Relaxed crystal structures

NaTiTaSi2O8(SO4) (Cc), relaxed in r2SCAN:
{"group": "Cc", "cell": {"a": 15.136, "b": 8.727, "c": 9.055, "beta": 125.6}, "sites": [["Na", "4a", -0.0069, 0.2318, 0.0005], ["Ti", "4a", 0.149, 0.2253, 0.42], ["Ta", "4a", 0.3629, 0.2535, 0.0659], ["Si", "4a", 0.2521, 0.0407, 0.2396], ["Si", "4a", 0.3954, 0.3865, 0.7426], ["S", "4a", 0.1083, 0.3961, 0.7399], ["O", "4a", -0.0057, 0.1984, 0.2566], ["O", "4a", 0.0192, 0.3213, 0.7421], ["O", "4a", 0.0982, 0.439, 0.2446], ["O", "4a", 0.1026, 0.3484, 0.582], ["O", "4a", 0.1697, 0.1487, 0.2523], ["O", "4a", 0.1773, 0.0556, 0.5527], ["O", "4a", 0.2085, 0.3401, 0.9128], ["O", "4a", 0.2806, 0.3254, 0.5691], ["O", "4a", 0.3171, 0.0758, 0.9118], ["O", "4a", 0.3371, 0.146, 0.2306], ["O", "4a", 0.4001, 0.3593, 0.926], ["O", "4a", 0.4039, 0.428, 0.2272]]}
